Relaxed structures: amorphous Ge50Sb20Te30

A learned potential made each cell by melting and quenching, and DFT then relaxed it at 0 K.

A cell of the glass, with its volume free (Ge50Sb20Te30), relaxed in r2SCAN+rVV10:
100
Lattice="14.3238 0 0 0 14.3238 0 0 0 14.3238" pbc="T T T"
Te 6.693 5.239 0.068
Ge 8.064 3.06 0.324
Ge 11.919 6.486 0.253
Sb 11.702 3.82 0.532
Sb 6.085 9.11 0.574
Te 6.597 0.939 0.749
Ge 9.979 9.965 0.918
Ge 0.641 8.634 1.394
Te 0.949 11.289 1.597
Sb 12.014 14.217 1.839
Ge 4.608 6.843 1.858
Te 7.702 11.038 1.893
Ge 9.619 3.401 2.155
Ge 12.799 7.777 2.275
Sb 0.196 3.704 2.354
Sb 2.283 14.244 2.638
Te 3.082 2.85 2.675
Te 8.514 7.364 2.747
Ge 11.566 9.876 2.81
Ge 13.06 11.908 2.898
Ge 5.563 1.392 3.208
Te 2.341 7.663 3.225
Ge 3.254 10.303 3.51
Ge 13.318 1.588 3.556
Ge 9.23 5.147 3.835
Te 9.872 13.494 3.858
Ge 9.59 1.752 3.97
Te 4.597 13.39 3.997
Sb 13.692 6.28 4.407
Sb 4.987 5.586 4.562
Ge 7.318 1.915 4.882
Te 6 9.831 4.945
Ge 11.618 2.596 5.05
Sb 0.819 0.388 5.13
Ge 7.295 4.348 5.125
Ge 11.362 5.047 5.083
Ge 8.332 8.517 5.118
Te 10.535 9.92 5.23
Sb 13.801 12.179 5.463
Sb 3.77 3.391 5.986
Te 2.479 10.603 6.047
Te 1.105 4.096 6.3
Ge 2.109 7.932 6.528
Sb 11.292 13.142 6.481
Sb 5.143 7.741 6.626
Te 13.586 8.043 6.773
Ge 11.747 1.357 7.096
Ge 7.468 1.106 7.198
Ge 7.691 7.289 7.232
Te 7.287 12.853 7.447
Ge 7.38 4.892 7.486
Te 10.943 5.809 7.591
Sb 14.195 1.542 8.222
Ge 9.62 1.755 8.32
Te 3.434 0.538 8.497
Sb 4.918 4.491 8.477
Ge 13.598 5.827 8.491
Te 13.659 13.157 8.749
Ge 5.712 1.961 8.784
Ge 9.268 4.094 8.794
Te 5.116 10.493 8.894
Ge 0.513 10.155 9.125
Te 2.011 7.696 9.377
Sb 8.357 8.591 9.468
Te 10.645 11.494 9.497
Ge 8.382 12.675 9.87
Ge 3.988 12.62 9.96
Ge 8.998 0.638 10.398
Ge 4.212 8.706 10.541
Ge 12.521 7.013 10.562
Ge 1.783 1.007 10.744
Te 12.628 2.833 10.74
Te 2.36 3.678 10.957
Ge 9.077 4.807 11.149
Ge 10.072 7.074 11.066
Ge 6.422 7.78 11.119
Sb 6.667 1.68 11.245
Te 13.141 9.51 11.226
Te 1.674 11.655 11.151
Ge 12.649 0.212 11.641
Sb 6.423 5.122 11.553
Ge 5.465 13.648 11.709
Ge 10.448 10.113 11.757
Ge 7.317 12.016 12.117
Ge 0.047 4.013 12.285
Ge 10.31 0.781 12.436
Ge 2.828 9.625 12.399
Ge 7.504 9.509 12.621
Ge 13.606 6.343 12.683
Ge 9.852 3.165 12.918
Te 3.322 0.085 13.096
Ge 1.224 7.854 13.388
Sb 9.57 7.617 13.716
Te 11.354 11.723 13.738
Sb 3.437 2.96 13.813
Te 3.241 6.21 13.835
Te 14.179 0.31 13.986
Sb 8.915 13.371 13.985
Ge 0.739 2.743 14.259
Te 4.103 10.981 14.252

A cell of the glass, with its volume free (Ge50Sb20Te30), relaxed in r2SCAN+rVV10:
100
Lattice="14.4359 0 0 0 14.4359 0 0 0 14.4359" pbc="T T T"
Sb 8.325 4.703 0.026
Sb 4.157 6.623 0.263
Ge 12.053 13.852 0.269
Sb 7.176 13.027 0.528
Ge 14.432 14.427 0.538
Te 10.938 6.628 0.592
Te 4.597 2.048 0.963
Ge 2.237 3.231 0.974
Ge 7.542 8.818 1.442
Te 8.882 1.359 1.465
Ge 9.717 10.076 1.493
Te 12.751 3.268 1.716
Sb 3.695 9.775 1.769
Ge 0.726 12.489 1.794
Ge 0.55 1.832 2.059
Ge 0.374 6.746 2.173
Ge 10.54 13.845 2.303
Sb 2.708 5.399 2.397
Te 3.29 12.528 2.385
Ge 8.794 12.076 2.468
Te 10.933 8.719 3.386
Ge 13.377 5.216 3.481
Ge 7.392 1.184 3.646
Te 6.125 6.881 3.569
Ge 5.773 9.525 3.581
Te 0.731 8.848 3.733
Sb 13.425 11.877 3.744
Ge 5.603 3.052 3.956
Te 3.477 1.247 4.289
Sb 12.183 0.072 4.388
Sb 6.142 13.362 4.368
Ge 0.76 1.402 4.543
Ge 7.73 11.158 4.604
Te 11.096 5.526 4.798
Te 0.355 4.055 5.39
Sb 4.167 5.791 5.405
Te 9.202 1.41 5.532
Ge 2.489 7.934 5.524
Te 1.104 12.309 5.562
Ge 12.16 3.128 5.718
Sb 12.061 9.819 5.752
Te 4.261 9.852 5.933
Ge 3.351 3.037 6.678
Te 6.05 2.913 6.782
Sb 9.919 11.458 6.774
Sb 6.974 0.083 6.915
Ge 11.663 7.312 6.949
Te 8.959 7.937 6.886
Ge 11.665 13.482 6.898
Sb 5.727 7.596 7.079
Te 3.964 13.456 7.283
Ge 14.061 13.111 7.584
Te 1.036 8.161 7.686
Sb 0.325 1.237 7.821
Ge 11.546 3.125 8.193
Te 9.336 4.512 8.218
Ge 2.955 1.219 8.29
Ge 11.048 0.721 8.712
Te 6.607 11.07 8.775
Te 2.318 4.499 8.977
Te 12.826 9.677 9.413
Ge 9.08 8.369 9.46
Ge 4.371 12.224 9.516
Ge 4.886 7.45 9.591
Sb 10.245 10.881 9.643
Ge 0.082 11.704 9.575
Ge 2.679 8.6 9.73
Te 8.63 0.664 9.816
Ge 8.073 3.234 10.173
Ge 14.25 1.864 10.318
Ge 12.707 3.724 10.269
Ge 2.371 10.984 10.35
Ge 4.279 5.198 10.487
Te 12.859 6.302 10.499
Ge 3.813 1.55 10.583
Ge 10.198 6.433 10.693
Ge 12.375 0.314 10.785
Sb 6.768 9.038 10.75
Ge 5.688 3.207 11.162
Ge 13.628 12.839 11.535
Te 4.954 13.747 11.588
Ge 1.702 1.715 11.829
Te 1.481 7.826 11.916
Ge 9.399 4.383 12.008
Ge 11.606 3.344 12.439
Ge 2.873 5.705 12.504
Te 8.76 12.093 12.74
Sb 10.723 0.838 12.813
Ge 10.168 7.908 12.831
Ge 1.021 13.985 12.782
Sb 2.772 11.944 12.931
Ge 1.436 3.76 13.175
Te 7.606 7.351 13.54
Ge 12.559 11.718 13.471
Ge 10.509 10.31 13.63
Ge 13.495 4.404 13.745
Sb 5.552 4.134 13.771
Sb 13.581 7.059 14.188
Te 5.854 10.454 14.421
Te 0.351 10.551 14.423

A cell of the glass, with its volume free (Ge50Sb20Te30), relaxed in r2SCAN+rVV10:
100
Lattice="14.4461 0 0 0 14.4461 0 0 0 14.4461" pbc="T T T"
Te 9.338 2.799 0.168
Te 8.835 6.721 0.627
Ge 1.932 6.628 0.984
Ge 0.547 10.183 0.982
Ge 0.418 12.755 1.008
Ge 2.542 2.103 1.051
Te 2.925 9.059 1.149
Sb 10.045 0.333 1.334
Te 11.335 11.38 1.271
Ge 2.394 14.081 1.578
Ge 12.427 5.32 1.725
Te 5.686 7.049 1.67
Te 5.244 2.478 1.786
Te 6.096 10.813 1.802
Sb 6.078 13.873 1.789
Sb 12.92 2.671 2.105
Ge 10.255 8.437 2.31
Ge 14.436 6.493 2.527
Sb 3.635 5.439 2.688
Sb 8.594 4.863 2.885
Te 13.866 9.02 3.053
Te 13.314 13.249 3.082
Sb 1.098 2.541 3.386
Ge 10.843 6.201 3.377
Ge 2.789 13.465 3.922
Ge 6.945 6.747 3.993
Ge 8.505 8.659 4.129
Ge 7.181 10.733 4.226
Ge 0.625 0.116 4.427
Te 11.437 2.34 4.439
Ge 5.337 2.397 4.419
Sb 2.872 10.844 4.527
Te 9.032 12.571 4.539
Te 3.217 7.535 4.623
Te 7.925 2.008 4.709
Sb 0.37 6.088 5.232
Ge 4.011 0.556 5.363
Ge 12.122 5.905 5.445
Ge 1.945 3.81 5.731
Ge 4.44 4.321 5.703
Sb 12.645 10.609 5.717
Ge 5.264 11.202 5.825
Ge 5.352 6.661 5.995
Ge 7.808 14.236 6.155
Ge 9.429 8.656 6.437
Ge 11.852 8.143 6.546
Sb 0.893 11.34 6.591
Ge 5.471 13.535 6.629
Ge 10.977 4.068 6.824
Ge 2.305 1.535 6.878
Sb 0.098 0.019 7.046
Te 8.315 6.342 7.167
Te 13.486 2.853 7.452
Te 5.999 9.625 7.765
Ge 8.59 10.627 7.804
Sb 8.34 3.032 7.988
Te 11.751 12.022 8.05
Sb 5.296 3.58 8.188
Te 9.137 0.317 8.329
Sb 1.823 5.51 8.334
Ge 12.422 7.394 8.816
Ge 0.994 9.855 8.808
Ge 3.68 1.625 8.886
Te 4.992 13.797 9.169
Ge 0.368 7.518 9.283
Sb 11.253 5.141 9.462
Ge 0.265 3.79 9.73
Sb 4.307 5.958 9.677
Ge 9.051 6.626 9.668
Ge 3.263 10.462 9.698
Ge 13.282 10.76 9.742
Te 9.131 9.276 10.184
Ge 11.747 8.973 10.548
Ge 7.954 3.295 10.762
Te 2.218 2.24 11.051
Te 2.264 12.476 11.239
Te 12.015 1.797 11.297
Te 7.424 5.756 11.49
Ge 12.976 4.334 11.645
Te 3.3 8.472 11.626
Ge 0.768 7.698 11.774
Sb 7.907 14.281 11.803
Sb 14.079 11.818 12.03
Te 10.512 12.313 12.026
Te 6.038 2.025 12.059
Ge 9.552 1.992 12.127
Sb 3.73 4.492 12.126
Te 6.196 10.656 12.174
Ge 11.762 8.445 12.97
Ge 1.524 5.716 13.158
Ge 14.042 9.37 13.274
Ge 3.679 10.923 13.278
Ge 14.024 14.121 13.468
Te 0.233 3.513 13.742
Sb 11.306 5.811 13.704
Ge 10.117 10.231 13.74
Ge 11.684 13.508 14.115
Ge 7.8 11.166 14.177
Te 4.207 13.673 14.157
Ge 8.051 13.652 14.408

A cell of the glass, with its volume free (Ge50Sb20Te30), relaxed in r2SCAN+rVV10:
100
Lattice="14.3189 0 0 0 14.3189 0 0 0 14.3189" pbc="T T T"
Ge 4.289 5.986 0.129
Ge 3.198 11.015 0.371
Te 14.296 0.432 0.731
Ge 5.369 9.93 0.89
Sb 7.259 11.836 0.869
Sb 13.54 11.758 1.08
Ge 11.333 3.726 1.196
Sb 10.124 13.88 1.27
Ge 8.889 3.576 1.467
Sb 4.949 3.809 1.539
Sb 9.546 9.774 1.591
Te 5.583 14.059 1.585
Ge 12.014 1.404 1.703
Te 2.769 7.311 1.805
Te 8.239 6.135 1.907
Ge 10.734 7.393 1.967
Te 13.4 8.829 2.026
Ge 2.255 11.774 2.594
Sb 1.738 0.183 2.988
Sb 0.094 5.371 3.134
Sb 11.277 11.942 3.114
Ge 11.659 5.328 3.219
Ge 5.656 9.335 3.254
Te 8.21 2.038 3.477
Ge 8.041 9.715 3.739
Ge 4.494 7.225 3.797
Sb 6.074 5.046 3.928
Ge 12.18 1.712 4.129
Te 4.411 11.454 4.259
Te 0.254 2.78 4.412
Sb 0.52 10.559 4.355
Te 8.236 12.269 4.448
Ge 0.259 13.192 4.869
Sb 10.245 3.345 5.027
Ge 12.178 13.74 5.017
Te 3.703 3.781 5.083
Ge 11.26 7.394 5.357
Te 8.593 7.919 5.532
Te 0.499 6.988 5.586
Ge 3.079 7.632 5.802
Ge 2.7 10.124 5.883
Te 6.032 0.447 5.983
Te 2.202 13.98 6.42
Te 11.863 9.902 6.544
Ge 5.131 2.711 6.948
Ge 8.818 12.165 7.014
Ge 10.82 13.627 7.082
Ge 10.298 1.71 7.29
Ge 13.825 4.774 7.32
Sb 7.278 4.315 7.378
Te 10.62 5.697 7.433
Te 6.093 9.563 7.633
Te 12.908 2.082 7.78
Ge 9.405 9.858 7.853
Ge 3.516 6.457 7.96
Ge 6.879 13.392 8.05
Sb 2.573 11.694 8.099
Te 14.135 9.591 8.363
Ge 1.836 4.717 8.48
Te 3.067 2.243 8.682
Ge 5.181 11.77 8.824
Ge 8.604 2.546 8.927
Ge 5.69 5.797 8.934
Ge 11.86 12.866 9.255
Sb 12.621 6.28 9.372
Ge 6.519 7.987 9.675
Ge 7.077 0.804 9.765
Sb 2.641 8.224 9.824
Ge 12.979 0.697 10.006
Te 9.997 11.338 10.17
Te 0.996 13.812 10.232
Ge 5.013 2.031 10.454
Te 8.978 7.86 10.501
Sb 13.762 11.414 10.529
Sb 1.347 5.833 10.898
Ge 5.446 4.421 10.975
Ge 9.46 3.344 11.067
Ge 11.765 4.324 11.063
Ge 4.88 8.843 11.28
Ge 5.199 11.332 11.296
Te 13.586 2.541 11.717
Ge 7.749 14.248 12.017
Te 10.065 1.096 12.309
Ge 7.57 4.488 12.268
Te 12.071 8.705 12.324
Sb 7.692 11.575 12.343
Ge 3.42 4.922 12.361
Ge 4.158 0.904 12.464
Sb 3.106 12.637 12.457
Ge 8.366 6.778 12.798
Te 1.669 9.524 13.033
Ge 11.759 4.982 13.429
Te 2.544 2.696 13.502
Sb 5.962 7.9 13.582
Te 11.445 12.288 13.596
Ge 6.259 0.938 13.691
Ge 10.618 7.097 13.828
Ge 14.002 8.08 13.958
Te 14.28 5.405 14.121
Ge 7.018 3.195 14.262

A cell of the glass, with its volume free (Ge50Sb20Te30), relaxed in r2SCAN+rVV10:
100
Lattice="14.249 0 0 0 14.249 0 0 0 14.249" pbc="T T T"
Sb 13.491 7.13 0.053
Te 7.318 8.587 0.113
Ge 1.866 2.523 0.242
Ge 10.141 4.782 0.349
Ge 2.764 9.555 0.422
Sb 4.008 11.955 0.518
Ge 12.65 4.638 0.656
Ge 4.621 7.945 0.719
Ge 8.262 2.906 0.783
Te 5.782 0.979 0.95
Sb 11.438 8.913 1.03
Ge 2.973 4.284 1.569
Ge 0.563 9.167 1.593
Sb 0.211 1.356 2.034
Te 9.698 6.682 2.207
Te 9.502 0.895 2.35
Ge 7.286 13.505 2.398
Ge 4.933 3.009 2.482
Ge 2.591 12.468 2.775
Sb 12.446 13.245 2.894
Sb 13.259 3.845 3.207
Te 6.189 10.347 3.197
Te 7.152 4.21 3.306
Ge 1.43 5.185 3.334
Sb 4.553 8.027 3.356
Ge 0.855 7.569 3.517
Sb 0.207 11.189 3.472
Ge 2.159 0.513 3.61
Te 10.216 11.215 3.675
Ge 11.261 5.726 4.201
Ge 4.583 12.129 4.233
Ge 4.217 1.625 4.338
Ge 12.883 7.566 4.713
Ge 5.995 14.181 4.658
Ge 2.448 8.997 4.804
Ge 12.383 9.989 4.778
Sb 5.487 5.829 5.032
Ge 11.554 2.114 5.079
Sb 8.898 1.291 5.15
Sb 9.181 8.374 5.261
Ge 12.854 0.042 5.377
Ge 2.21 4.896 5.73
Ge 9.432 12.9 5.676
Ge 1.032 14.151 5.72
Ge 1.369 11.688 6.002
Ge 3.579 2.878 6.335
Sb 9.549 5.141 6.31
Te 6.851 7.674 6.696
Te 3.98 11.465 6.773
Te 14.102 4.37 6.873
Te 2.934 7.242 6.852
Ge 11.538 12.903 6.912
Ge 13.22 6.866 7.052
Ge 12.104 10.557 7.145
Te 7.71 11.733 7.249
Ge 10.959 3.041 7.281
Sb 5.79 13.805 7.335
Te 5.782 3.451 7.631
Te 2.191 1.126 7.713
Sb 9.964 9.124 7.934
Ge 0.189 10.49 7.883
Sb 10.975 6.437 8.426
Te 9.026 1.5 8.5
Sb 0.693 8.001 8.775
Ge 11.009 14.109 8.969
Ge 12.471 3.657 9.211
Te 13.344 1.12 9.611
Sb 4.429 6.662 10.032
Ge 5.019 4.04 10.139
Te 0.254 12.024 10.091
Te 7.581 9.555 10.374
Te 12.45 8.814 10.547
Ge 2.985 12.749 10.465
Te 8.329 5.76 10.634
Te 3.748 10.143 10.623
Te 2.857 2.637 10.672
Te 10.384 12.369 10.729
Sb 0.489 5.008 11.001
Te 6.112 13.567 10.998
Te 10.75 3.264 11.441
Ge 7.041 3.383 11.495
Ge 6.515 7.443 11.729
Ge 12.563 6.504 11.841
Ge 2.559 6.506 11.962
Ge 14.233 10.131 11.958
Ge 8.532 13.755 11.992
Ge 12.839 1.882 12.19
Ge 2.164 8.972 12.348
Ge 10.12 6.383 12.604
Sb 6.248 11.007 12.553
Sb 9.808 9.037 12.834
Ge 3.737 1.502 13.03
Ge 9.353 1.604 13.035
Te 2.206 13.423 13.042
Ge 0.026 3.608 13.255
Te 6.198 4.757 13.642
Te 11.612 0.422 13.925
Te 13.125 11.308 13.923
Ge 3.766 5.819 14.062
Te 8.459 12.155 14.078

A cell of the glass, with its volume free (Ge50Sb20Te30), relaxed in r2SCAN+rVV10:
100
Lattice="14.3008 0 0 0 14.3008 0 0 0 14.3008" pbc="T T T"
Ge 1.603 3.735 0.148
Te 4.322 7.007 0.105
Ge 11.907 7.699 0.131
Sb 3.552 9.714 0.055
Ge 0.942 9.372 0.5
Ge 0.099 11.7 1.008
Ge 1.396 13.842 1.016
Te 4.174 3.613 1.153
Sb 13.869 5.381 1.278
Ge 8.011 2.711 1.487
Ge 9.509 10.24 1.618
Ge 12.181 0.787 1.658
Te 7.253 8.636 1.656
Ge 3.697 13.775 1.68
Te 10.636 2.795 2.25
Ge 7.738 12.222 2.373
Sb 1.114 7.489 2.474
Te 10.836 13.066 2.646
Ge 4.382 1.521 2.83
Sb 11.58 8.945 2.887
Ge 12.861 11.407 2.925
Te 0.189 0.717 3.012
Te 6.946 0.658 3.062
Sb 5.485 10.648 3.056
Te 10.002 6.226 3.175
Te 6.606 4.74 3.481
Sb 13.432 3.842 3.693
Ge 7.621 7.151 3.774
Te 3.362 12.569 4.011
Te 3.909 7.461 4.374
Te 1.748 4.139 4.787
Ge 13.963 7.923 4.829
Ge 8.886 11.487 4.766
Ge 2.618 1.539 4.879
Ge 9.153 1.567 5.049
Ge 4.446 4.975 5.064
Ge 10.575 9.686 5.229
Ge 12.907 5.755 5.492
Sb 13.865 12.078 5.546
Ge 10.501 5.991 5.732
Te 6.582 10.448 5.763
Te 11.822 1.524 6.083
Ge 1.847 7.581 6.065
Ge 5.607 13.547 6.112
Ge 7.21 7.783 6.223
Ge 12.834 9.728 6.263
Te 4.907 1.907 6.381
Sb 8.847 4.014 6.424
Ge 6.405 5.328 6.665
Ge 9.585 8.045 6.727
Te 2.897 9.955 6.69
Ge 9.491 12.565 6.877
Ge 11.849 13.309 6.859
Te 1.021 0.906 7.223
Te 8.025 0.361 7.335
Ge 1.473 12.075 7.626
Ge 13.661 5.036 7.738
Ge 13.483 2.532 8.092
Sb 1.977 5.73 8.096
Ge 3.794 13.088 8.122
Ge 6.27 8.17 8.837
Sb 12.914 9.031 8.885
Ge 9.054 11.212 8.904
Sb 3.479 1.328 8.976
Sb 9.817 3.382 9.047
Ge 10.13 8.979 8.992
Ge 3.962 9.173 9.001
Ge 12.474 13.161 9.232
Te 5.737 5.519 9.316
Sb 11.711 5.617 9.504
Ge 14.202 11.395 9.482
Te 1.965 7.88 10.029
Ge 4.286 11.442 9.967
Ge 13.209 1.027 10.088
Te 6.152 0.654 10.256
Ge 8.171 5.062 10.385
Te 1.094 3.716 10.475
Sb 6.904 11.664 10.596
Te 10.292 12.792 10.608
Sb 1.353 0.444 11.121
Sb 9.294 7.553 11.221
Te 6.696 8.864 11.428
Ge 0.853 12.161 11.692
Sb 11.491 2.015 11.841
Sb 13.046 4.49 11.865
Ge 3.23 11.483 12.277
Ge 7.166 3.928 12.389
Sb 2.79 5.247 12.439
Ge 5.36 0.936 12.719
Ge 4.731 3.364 12.815
Te 14.012 8.201 12.76
Sb 12.873 12.245 13.159
Te 7.989 1.495 13.289
Te 10.373 9.712 13.478
Ge 12.917 0.643 13.605
Ge 0.993 1.336 13.642
Te 10.579 5.391 13.598
Ge 4.626 13.04 13.785
Te 7.002 12.019 13.95
Te 7.826 5.821 14.087
